Relaxed structures from a DFT study of interstitial H near the interface of Al2O3 on Si(001)

They can include metastable forms and reference structures, such as a clean host or a free molecule. Learned potentials proposed many of the starting structures, and made any amorphous part.

A periodic cell (Al54H5O93Si104, charge +1), relaxed in r2SCAN:
256
Lattice="10.8885 0 0 0 10.8885 0 0.0498 0.3116 31.9149" pbc="T T T"
O 1.46 4.224 0.005
O 4.052 7.09 0.092
Si 0.249 5.272 0.514
Si 5.147 5.937 0.514
Si 6.029 10.417 0.496
Si 8.371 2.572 0.571
Si 7.757 8.754 0.643
Si 10.692 0.42 0.698
Si 2.576 3.173 0.671
Si 3.065 8.249 0.715
Si 1.392 6.952 1.786
Si 6.827 6.97 1.847
Si 6.875 1.322 1.852
Si 1.445 1.538 1.944
Si 9.582 4.155 1.879
Si 4.132 4.332 1.94
Si 9.502 9.682 1.901
Si 4.331 9.672 2
Si 5.522 2.833 3.144
Si 2.853 0.147 3.228
Si 8.22 5.58 3.166
Si 0.05 8.297 3.173
Si 0.025 2.843 3.32
Si 2.729 5.647 3.283
Si 8.215 0.125 3.36
Si 5.558 8.263 3.377
Si 6.865 4.207 4.541
Si 1.43 9.664 4.547
Si 4.163 1.533 4.594
Si 1.403 4.242 4.631
Si 9.571 6.948 4.565
Si 9.579 1.493 4.684
Si 4.115 6.947 4.663
Si 6.89 9.634 4.717
Si 5.5 5.552 5.945
Si 0.083 0.115 5.963
Si 5.496 0.154 5.989
Si 2.78 2.869 5.964
Si 8.203 2.882 5.978
Si 0.037 5.602 5.968
Si 2.759 8.326 5.976
Si 8.257 8.273 6.018
Si 1.421 1.492 7.33
Si 4.141 4.22 7.324
Si 9.57 4.238 7.337
Si 6.853 6.912 7.335
Si 1.407 6.958 7.339
Si 4.119 9.676 7.341
Si 9.617 9.66 7.343
Si 6.858 1.513 7.353
Si 2.762 0.133 8.709
Si 8.242 0.138 8.689
Si 0.04 2.853 8.684
Si 5.485 2.876 8.698
Si 2.784 5.584 8.68
Si 8.216 5.58 8.713
Si 0.064 8.316 8.713
Si 5.49 8.298 8.684
Si 4.126 1.504 10.037
Si 1.407 4.224 10.029
Si 6.871 9.66 10.037
Si 9.576 1.498 10.087
Si 6.855 4.219 10.069
Si 4.14 6.933 10.067
Si 9.571 6.974 10.053
Si 1.401 9.668 10.095
Si 5.526 0.169 11.366
Si 2.747 2.841 11.386
Si 8.182 2.846 11.443
Si 0.047 5.605 11.372
Si 5.539 5.602 11.44
Si 2.764 8.284 11.424
Si 8.213 8.312 11.439
Si 0.031 0.131 11.476
Si 4.162 4.171 12.693
Si 9.542 4.283 12.713
Si 4.184 9.68 12.675
Si 1.403 1.512 12.811
Si 6.833 1.472 12.842
Si 1.38 6.926 12.787
Si 6.902 6.958 12.855
Si 9.52 9.674 12.854
Si 2.823 5.513 14.011
Si 10.842 2.933 14.064
Si 5.525 8.411 14.106
Si 2.85 10.98 14.063
Si 5.447 2.852 14.165
Si 8.27 5.564 14.232
Si 10.871 8.268 14.173
Si 8.15 11.024 14.287
Si 4.141 6.97 15.27
Si 1.443 4.188 15.368
Si 1.428 9.667 15.377
Si 9.495 1.652 15.533
Si 6.818 4.191 15.537
Si 4.094 1.464 15.557
Si 9.586 6.937 15.696
Si 6.76 9.666 15.726
Si 0.461 0.605 16.424
Si 2.161 2.281 16.575
Si 2.66 8.133 16.629
Si 5.673 5.894 16.651
Si 0.512 5.802 16.755
Si 7.938 2.723 17.04
Si 7.954 8.083 17.049
Si 5.576 0.415 17.091
O 1.567 7.008 17.2
O 6.831 6.886 17.335
O 6.946 1.375 17.514
H 4.865 5.349 17.76
O 3.577 8.728 17.811
H 0.16 0.325 17.859
O 2.204 2.352 18.246
O 0.416 5.03 18.204
O 8.49 8.735 18.429
O 8.254 3.338 18.481
O 5.181 0.362 18.741
Al 1.08 3.633 19.231
Al 1.604 0.86 19.282
O 1.488 10.035 19.309
Al 7.007 0.888 19.393
Al 3.717 8.283 19.466
O 8.772 0.608 19.59
O 2.525 4.687 19.555
O 5.419 7.632 19.612
O 0.34 2.068 19.684
Al 1.167 6.064 19.711
O 5.476 4.684 19.821
O 7.931 5.63 19.848
Al 8.637 9.649 19.942
Al 6.273 6.18 19.995
O 2.243 7.486 20.031
Al 7.575 3.793 20.123
O 10.689 7.218 20.078
O 6.564 2.28 20.324
Al 4.43 0.206 20.422
Al 0.845 8.786 20.365
O 6.897 10.187 20.354
O 2.88 1.045 20.529
Al 3.93 4.432 20.532
Al 9.808 1.625 20.594
O 0.315 4.693 20.572
Al 9.114 6.662 20.675
O 4.274 9.402 20.73
O 10.153 9.62 20.842
Al 6.019 8.721 20.98
O 9.056 3.16 21.147
O 8.074 8.125 21.1
O 4.146 3.055 21.617
O 6.128 6.61 21.775
O 5.181 0.737 21.958
O 10.576 0.935 22.025
O 3.422 5.504 21.961
Al 2.849 1.916 22.064
Al 5.847 2.492 22.058
O 6.919 4.055 22.054
Al 10.409 4.467 22.101
O 1.373 9.225 22.136
O 9.081 5.729 22.221
O 1.535 3.116 22.34
Al 10.638 10.049 22.542
Al 4.674 6.438 22.733
O 6.219 9.138 22.755
O 7.358 1.665 22.892
Al 8.314 3.114 22.948
Al 2.175 4.66 22.924
Al 8.217 8.468 22.89
Al 6.654 10.937 22.931
O 0.712 5.608 23.04
Al 7.243 5.586 23.069
O 9.997 8.327 23.24
O 3.998 7.923 23.272
O 8.349 10.223 23.32
O 2.113 0.978 23.384
Al 0.436 1.87 23.383
O 10.067 3.196 23.415
Al 2.429 8.687 23.386
O 5.275 2.702 23.982
O 5.517 5.575 23.994
Al 10.89 6.969 23.95
O 7.674 7.165 23.955
O 7.96 4.355 24.282
Al 4.99 9.155 24.263
O 10.778 10.888 24.289
O 3.02 4.171 24.368
O 5.693 10.819 24.514
O 1.449 7.817 24.58
Al 4.771 4.202 24.681
O 3.19 9.735 24.668
Al 9.126 10.549 24.902
Al 2.151 0.301 25.038
Al 4.994 1.401 25.101
O 0.945 2.456 25.291
O 10.293 6.097 25.383
H 0.118 2.864 25.613
Al 8.902 4.998 25.577
Al 7.383 7.665 25.618
O 3.315 1.56 25.653
O 5.711 8.282 25.662
O 8.451 9.123 25.825
Al 2.475 3.313 25.899
O 8.624 0.861 26.076
Al 1.962 8.413 26.202
O 7.769 6.089 26.422
O 1.399 10.21 26.429
O 4.408 4.202 26.462
O 5.794 1.922 26.596
O 1.97 4.999 26.574
O 9.864 4.012 26.703
O 3.415 7.49 26.735
Al 0.39 5.76 26.899
Al 7.337 1.322 27.122
Al 3.561 5.763 27.2
O 0.779 7.528 27.209
Al 5.103 8.088 27.399
Al 8.172 9.574 27.552
Al 4.703 2.801 27.733
O 2.704 2.853 27.765
O 7.158 8.145 27.844
Al 0.38 10.791 27.79
Al 9.594 2.87 27.982
O 5.288 6.378 28.034
O 9.907 9.65 28.038
Al 7.747 6.511 28.14
O 7.881 2.572 28.208
O 7.05 10.821 28.165
O 10.579 1.445 28.34
O 4.671 9.4 28.393
O 0.472 5.14 28.617
O 9.466 6.838 28.56
Al 10.67 8.078 28.563
O 4.393 1.306 28.809
Al 1.872 4.133 28.912
O 1.778 10.875 28.941
Al 2.66 1.492 28.974
O 5.56 3.746 28.988
O 3.25 5.212 28.957
Al 5.442 10.722 29.136
O 7.941 5.159 29.239
Al 4.943 5.361 29.451
Al 7.243 3.585 29.554
Al 9.813 5.318 29.619
O 9.863 3.451 29.653
O 1.591 2.629 29.909
O 0.6 8.518 29.952
Al 10.801 2.019 30.2
Al 1.407 9.908 30.419
O 5.764 10.909 30.829
O 0.367 0.378 31.039
O 5.616 5.645 30.984
O 10.306 5.956 31.138
O 7.533 3.182 31.183
H 8.228 8.692 31.169
H 3.429 2.864 31.491
O 2.672 9.627 31.498
O 9.779 1.963 31.878

A periodic cell (Al54H5O93Si104, charge +1), relaxed in r2SCAN:
256
Lattice="10.8885 0 0 0 10.8885 0 0.0498 0.3116 31.9149" pbc="T T T"
O 1.466 4.241 0.003
O 4.04 7.075 0.099
Si 0.25 5.292 0.508
Si 5.114 5.907 0.531
Si 6.005 10.421 0.487
Si 8.374 2.572 0.557
Si 7.736 8.755 0.634
Si 10.693 0.423 0.693
Si 2.569 3.185 0.689
Si 3.051 8.237 0.71
Si 6.864 1.33 1.838
Si 1.385 6.954 1.802
Si 6.806 6.967 1.837
Si 9.574 4.165 1.864
Si 9.487 9.685 1.889
Si 1.433 1.546 1.951
Si 4.106 4.335 1.982
Si 4.312 9.672 1.993
Si 2.842 0.151 3.228
Si 5.514 2.833 3.15
Si 8.209 5.585 3.157
Si 0.034 8.305 3.172
Si 8.201 0.131 3.349
Si 0.01 2.855 3.317
Si 2.708 5.655 3.309
Si 5.542 8.264 3.369
Si 6.856 4.214 4.54
Si 1.414 9.672 4.547
Si 4.153 1.534 4.597
Si 1.381 4.245 4.642
Si 9.556 6.953 4.562
Si 9.562 1.501 4.678
Si 4.102 6.958 4.671
Si 6.875 9.639 4.707
Si 5.489 5.56 5.945
Si 0.067 0.125 5.96
Si 5.484 0.157 5.989
Si 2.768 2.873 5.964
Si 8.189 2.89 5.978
Si 0.018 5.611 5.972
Si 2.743 8.336 5.98
Si 8.242 8.281 6.012
Si 1.407 1.5 7.33
Si 4.128 4.227 7.322
Si 9.554 4.247 7.34
Si 6.84 6.923 7.334
Si 1.391 6.966 7.341
Si 4.104 9.686 7.343
Si 9.601 9.669 7.34
Si 6.844 1.521 7.353
Si 2.748 0.143 8.71
Si 8.229 0.146 8.69
Si 0.027 2.862 8.684
Si 5.471 2.884 8.698
Si 2.771 5.59 8.679
Si 8.202 5.593 8.713
Si 0.047 8.326 8.713
Si 5.476 8.308 8.683
Si 4.112 1.513 10.039
Si 1.393 4.231 10.031
Si 6.854 9.672 10.039
Si 9.564 1.508 10.086
Si 6.842 4.231 10.065
Si 4.127 6.942 10.063
Si 9.554 6.988 10.056
Si 1.386 9.678 10.093
Si 5.512 0.182 11.371
Si 2.732 2.847 11.39
Si 8.17 2.861 11.439
Si 0.031 5.614 11.37
Si 5.528 5.615 11.436
Si 2.752 8.294 11.418
Si 8.193 8.328 11.445
Si 0.018 0.14 11.476
Si 4.155 4.181 12.685
Si 9.527 4.295 12.716
Si 4.169 9.687 12.674
Si 1.389 1.514 12.818
Si 6.824 1.494 12.84
Si 1.365 6.938 12.778
Si 6.884 6.97 12.862
Si 9.499 9.694 12.858
Si 2.813 5.524 13.993
Si 10.827 2.943 14.066
Si 5.506 8.425 14.114
Si 2.836 10.977 14.07
Si 5.438 2.872 14.165
Si 8.256 5.578 14.238
Si 10.85 8.276 14.161
Si 8.139 0.172 14.295
Si 1.445 4.192 15.348
Si 4.112 6.977 15.267
Si 1.395 9.665 15.376
Si 4.099 1.469 15.545
Si 9.484 1.685 15.562
Si 6.801 4.212 15.554
Si 9.576 6.954 15.697
Si 6.748 9.701 15.72
Si 0.45 0.614 16.428
Si 2.163 2.278 16.55
Si 5.668 5.941 16.649
Si 2.62 8.124 16.625
Si 0.492 5.785 16.734
Si 7.956 8.141 17.039
Si 5.567 0.435 17.102
Si 7.918 2.758 17.08
O 1.554 6.978 17.257
O 6.815 6.958 17.309
O 6.968 1.37 17.54
H 4.889 5.418 17.789
O 3.554 8.768 17.762
H 0.166 0.351 17.874
O 2.214 2.336 18.223
O 0.393 4.976 18.167
O 8.489 8.796 18.427
O 8.134 3.374 18.556
O 5.128 0.413 18.721
Al 1.17 3.635 19.183
Al 1.601 0.866 19.288
O 1.536 10.033 19.304
Al 7.041 0.962 19.412
O 2.626 4.72 19.403
Al 3.663 8.403 19.437
Al 1.221 6.101 19.561
O 5.364 7.733 19.569
O 8.798 0.721 19.743
O 0.366 2.113 19.7
O 7.824 5.717 19.733
O 5.464 4.721 19.853
O 10.678 7.2 19.937
Al 7.192 3.935 20.022
Al 6.191 6.295 19.952
O 2.251 7.506 19.988
Al 8.63 9.722 19.95
O 6.458 2.315 20.311
Al 0.851 8.766 20.328
O 6.877 10.257 20.302
Al 4.421 0.289 20.41
O 2.86 1.098 20.529
Al 9.037 6.786 20.495
Al 3.882 4.444 20.562
O 0.542 4.733 20.557
Al 9.934 1.661 20.746
O 4.246 9.485 20.711
O 10.163 9.579 20.792
Al 5.977 8.808 20.943
O 8.008 8.193 21.04
O 9.427 3.181 21.584
O 4.089 3.068 21.654
O 6.064 6.61 21.729
Al 10.375 4.685 21.895
O 5.168 0.755 21.962
O 6.986 4.038 21.981
O 3.325 5.485 21.994
O 9.04 5.846 22.016
O 10.723 0.829 22.056
Al 2.8 1.874 22.119
Al 5.824 2.498 22.09
O 1.381 9.139 22.1
O 1.431 2.991 22.52
Al 10.657 9.941 22.514
Al 4.622 6.44 22.723
O 6.204 9.145 22.716
O 7.34 1.651 22.825
Al 8.199 8.441 22.861
Al 6.655 10.921 22.894
Al 8.356 3.028 23.038
Al 2.088 4.573 22.97
Al 7.251 5.595 22.981
O 0.582 5.5 23.116
O 3.993 7.953 23.242
O 9.986 8.259 23.159
O 8.358 10.215 23.232
O 2.267 0.785 23.398
Al 2.442 8.762 23.411
Al 0.5 1.552 23.603
O 5.511 5.522 23.915
O 7.647 7.136 23.915
O 9.801 2.416 24.042
O 5.355 2.742 23.974
Al 10.904 6.994 23.986
O 8.163 4.426 24.16
O 10.802 10.674 24.25
Al 5.005 9.153 24.277
O 2.989 4.085 24.393
O 5.763 10.814 24.503
O 1.49 7.806 24.569
Al 4.737 4.204 24.685
O 3.249 9.685 24.784
Al 9.152 10.475 24.823
H 9.88 2.673 24.97
Al 5.167 1.429 25.105
Al 2.291 0.398 25.181
O 1.132 1.958 25.367
O 10.252 6.192 25.415
Al 8.884 5.087 25.601
Al 7.408 7.659 25.621
O 5.728 8.258 25.631
O 3.551 1.576 25.744
O 8.556 9.029 25.665
Al 2.358 3.15 25.88
O 8.589 0.585 26.193
Al 2.065 8.423 26.196
O 7.684 6.055 26.412
O 4.481 4.312 26.463
O 1.862 4.913 26.49
O 1.503 10.195 26.466
O 5.959 2.034 26.567
O 9.863 4.104 26.716
O 3.511 7.399 26.748
Al 0.328 5.76 26.926
Al 3.391 5.674 27.066
Al 7.403 1.344 27.214
O 0.869 7.51 27.195
Al 8.252 9.723 27.343
Al 5.205 8.076 27.408
Al 4.749 2.832 27.669
O 7.285 8.25 27.653
Al 0.439 10.84 27.75
O 2.74 2.888 27.759
O 9.965 9.691 27.92
Al 9.696 2.957 28.013
O 7.99 2.616 28.223
Al 7.627 6.554 28.151
O 7.075 10.844 28.212
O 10.631 1.492 28.345
O 5.677 6.516 28.26
O 9.489 6.823 28.446
O 4.704 9.401 28.354
Al 10.666 8.111 28.467
O 0.531 5.158 28.645
O 4.451 1.324 28.748
O 3.32 5.265 28.85
O 5.61 3.764 28.944
Al 1.928 4.157 28.945
O 1.815 10.917 28.948
Al 2.723 1.515 28.966
Al 5.47 10.721 29.115
O 7.987 5.203 29.276
Al 5.01 5.386 29.421
Al 7.286 3.625 29.544
Al 9.835 5.382 29.611
O 9.937 3.499 29.693
O 1.663 2.649 29.925
O 0.549 8.567 29.887
Al 10.856 2.042 30.203
Al 1.4 9.917 30.388
O 5.708 10.905 30.829
O 0.391 0.4 31.042
O 5.542 5.538 31.032
O 10.324 6.018 31.137
O 7.545 3.164 31.163
H 8.209 8.69 31.164
H 3.451 2.878 31.531
O 2.64 9.592 31.486
O 9.788 1.97 31.883

A periodic cell (Al54H5O93Si104, charge -1), relaxed in r2SCAN:
256
Lattice="10.8885 0 0 0 10.8885 0 0.0498 0.3116 31.9149" pbc="T T T"
O 9.713 1.662 0
O 1.41 4.228 0.074
O 4.013 7.1 0.122
Si 5.093 5.934 0.535
Si 6.006 10.419 0.487
Si 8.365 2.579 0.563
Si 0.218 5.301 0.551
Si 7.736 8.753 0.649
Si 10.703 0.449 0.671
Si 2.534 3.178 0.698
Si 3.008 8.273 0.679
Si 6.855 1.334 1.843
Si 1.374 6.969 1.81
Si 9.548 4.165 1.894
Si 6.788 6.977 1.853
Si 9.498 9.698 1.875
Si 1.411 1.555 1.982
Si 4.092 4.335 1.969
Si 4.287 9.684 1.979
Si 5.5 2.836 3.147
Si 2.829 0.156 3.235
Si 8.186 5.589 3.173
Si 0.022 8.313 3.176
Si 8.2 0.131 3.342
Si 10.88 2.862 3.34
Si 2.7 5.659 3.305
Si 5.516 8.278 3.367
Si 6.837 4.213 4.548
Si 4.142 1.539 4.6
Si 1.373 4.254 4.648
Si 9.543 6.958 4.565
Si 1.405 9.672 4.553
Si 9.549 1.497 4.688
Si 4.093 6.957 4.673
Si 6.865 9.644 4.702
Si 0.058 0.124 5.967
Si 5.477 0.16 5.99
Si 2.757 2.877 5.969
Si 8.176 2.887 5.983
Si 5.477 5.56 5.952
Si 10.896 5.616 5.977
Si 2.734 8.334 5.982
Si 8.228 8.283 6.013
Si 1.399 1.498 7.334
Si 4.119 4.226 7.329
Si 9.545 4.243 7.34
Si 6.833 6.919 7.338
Si 1.384 6.966 7.345
Si 4.1 9.682 7.343
Si 9.592 9.666 7.343
Si 6.835 1.518 7.359
Si 2.742 0.138 8.711
Si 8.221 0.143 8.692
Si 0.018 2.86 8.687
Si 5.464 2.881 8.704
Si 2.763 5.59 8.684
Si 8.194 5.585 8.717
Si 0.041 8.323 8.716
Si 5.469 8.302 8.687
Si 4.106 1.507 10.041
Si 1.387 4.228 10.031
Si 6.852 9.662 10.04
Si 9.557 1.502 10.09
Si 6.837 4.223 10.074
Si 4.122 6.936 10.07
Si 9.553 6.976 10.056
Si 1.382 9.671 10.098
Si 5.507 0.169 11.368
Si 2.727 2.844 11.386
Si 8.164 2.85 11.448
Si 0.03 5.608 11.375
Si 5.52 5.605 11.445
Si 2.748 8.286 11.427
Si 8.196 8.315 11.44
Si 10.902 0.135 11.478
Si 4.143 4.17 12.695
Si 9.531 4.282 12.717
Si 4.169 9.679 12.681
Si 1.388 1.514 12.812
Si 6.814 1.472 12.842
Si 1.367 6.925 12.791
Si 6.889 6.959 12.858
Si 9.504 9.675 12.856
Si 2.806 5.507 14.018
Si 10.831 2.931 14.07
Si 5.514 8.413 14.111
Si 2.836 10.985 14.064
Si 5.423 2.847 14.166
Si 8.258 5.564 14.231
Si 10.862 8.271 14.172
Si 8.132 11.024 14.286
Si 4.13 6.966 15.268
Si 1.434 4.174 15.382
Si 1.415 9.677 15.375
Si 9.481 1.646 15.528
Si 6.802 4.182 15.525
Si 4.075 1.459 15.569
Si 9.581 6.938 15.688
Si 6.744 9.674 15.733
Si 0.432 0.594 16.444
Si 2.147 2.266 16.613
Si 5.669 5.889 16.645
Si 2.657 8.143 16.622
Si 0.507 5.805 16.753
Si 7.918 2.713 17.032
Si 7.957 8.091 17.037
Si 5.557 0.417 17.116
O 1.556 7.021 17.16
O 6.841 6.887 17.273
O 6.93 1.373 17.512
H 4.884 5.341 17.767
O 3.583 8.727 17.795
H 0.098 0.266 17.853
O 0.422 5.034 18.189
O 2.242 2.339 18.272
O 8.248 3.365 18.444
O 8.502 8.739 18.406
O 5.157 0.364 18.752
Al 1.62 0.869 19.343
Al 1.049 3.647 19.259
O 1.506 10.047 19.28
Al 6.999 0.875 19.424
Al 3.747 8.273 19.456
O 8.764 0.601 19.579
O 0.317 2.068 19.619
O 2.487 4.691 19.593
O 5.45 7.637 19.558
O 5.383 4.714 19.829
O 7.905 5.629 19.834
Al 1.164 6.069 19.753
Al 8.642 9.63 19.947
Al 6.241 6.164 20.017
O 2.255 7.491 20.005
Al 7.607 3.786 20.124
O 10.695 7.229 20.075
O 6.553 2.302 20.298
O 6.899 10.156 20.328
Al 0.866 8.804 20.369
O 0.236 4.709 20.542
Al 4.422 11.082 20.463
O 2.867 1.023 20.602
Al 9.812 1.618 20.581
Al 3.877 4.429 20.601
Al 9.123 6.632 20.677
O 4.29 9.381 20.726
O 10.177 9.637 20.807
Al 6.039 8.674 21
O 9.038 3.132 21.093
O 8.108 8.114 21.095
O 4.145 3.027 21.631
O 6.098 6.674 21.754
O 5.233 0.733 21.945
O 10.671 0.951 21.955
O 6.931 4.087 22.025
O 3.404 5.486 22.026
Al 2.825 1.928 22.134
Al 5.853 2.515 22.07
Al 10.466 4.483 22.137
O 1.398 9.258 22.124
O 9.089 5.703 22.209
O 1.555 3.177 22.281
Al 10.643 10.079 22.521
O 6.263 9.155 22.746
Al 4.666 6.447 22.753
O 7.394 1.684 22.857
Al 8.32 3.151 22.913
Al 8.266 8.457 22.905
Al 6.712 10.944 22.886
O 0.736 5.615 23.046
Al 2.193 4.638 23.063
Al 7.247 5.595 23.106
O 4.029 7.948 23.244
O 10.054 8.325 23.208
O 8.428 10.252 23.167
O 10.049 3.176 23.347
Al 0.424 1.865 23.41
Al 2.485 8.767 23.39
O 2.094 1.051 23.494
O 5.349 2.76 23.95
O 5.542 5.563 23.957
Al 0.059 6.993 23.97
O 7.691 7.162 23.957
Al 5.039 9.206 24.24
O 10.721 10.986 24.234
O 7.983 4.355 24.289
O 3.054 4.19 24.507
O 3.329 9.867 24.519
O 5.848 10.852 24.506
O 1.555 7.79 24.556
H 0.97 3.01 24.721
Al 4.804 4.22 24.741
Al 9.114 10.59 24.803
Al 5.139 1.442 25.068
Al 2.245 0.318 25.227
O 10.289 6.117 25.354
O 3.495 1.596 25.6
Al 8.879 5.056 25.601
O 5.724 8.295 25.623
O 8.546 9.125 25.609
Al 7.431 7.719 25.658
Al 2.173 2.967 25.874
O 8.551 0.688 26.158
Al 2.005 8.244 26.247
O 1.193 1.445 26.389
O 7.759 6.121 26.446
O 1.605 9.939 26.419
O 4.675 4.43 26.508
O 5.905 2.04 26.556
O 1.843 4.811 26.677
O 3.518 7.359 26.73
O 9.863 4.202 26.836
Al 3.437 5.628 27.027
Al 0.263 5.677 26.953
Al 7.374 1.409 27.202
O 0.797 7.406 27.203
Al 8.307 9.814 27.309
Al 5.209 8.108 27.389
Al 0.546 11.068 27.503
O 7.331 8.33 27.601
Al 4.809 2.92 27.693
O 2.95 2.954 27.728
O 10.052 9.794 27.774
Al 9.656 2.986 28.071
O 7.932 2.704 28.203
Al 7.661 6.641 28.178
O 7.107 10.901 28.214
O 5.738 6.614 28.31
Al 10.663 8.216 28.42
O 4.726 9.426 28.352
O 10.467 1.48 28.478
O 9.453 6.958 28.564
Al 1.947 4.227 28.748
O 0.502 5.221 28.723
O 4.504 1.352 28.776
O 3.352 5.339 28.832
Al 2.756 1.568 28.857
O 1.825 10.989 28.872
O 5.63 3.824 29.003
Al 5.496 10.754 29.097
O 7.987 5.278 29.319
Al 5.027 5.454 29.412
Al 7.309 3.694 29.571
Al 9.831 5.461 29.651
O 1.655 2.728 29.776
O 9.878 3.556 29.756
O 0.538 8.631 29.864
Al 10.872 2.09 30.149
Al 1.407 9.995 30.29
O 5.737 10.88 30.832
O 5.535 5.591 31.044
O 0.455 0.48 31.05
O 7.509 3.201 31.202
O 10.276 6.063 31.216
H 8.198 8.675 31.183
H 3.364 2.843 31.525
O 2.604 9.613 31.45
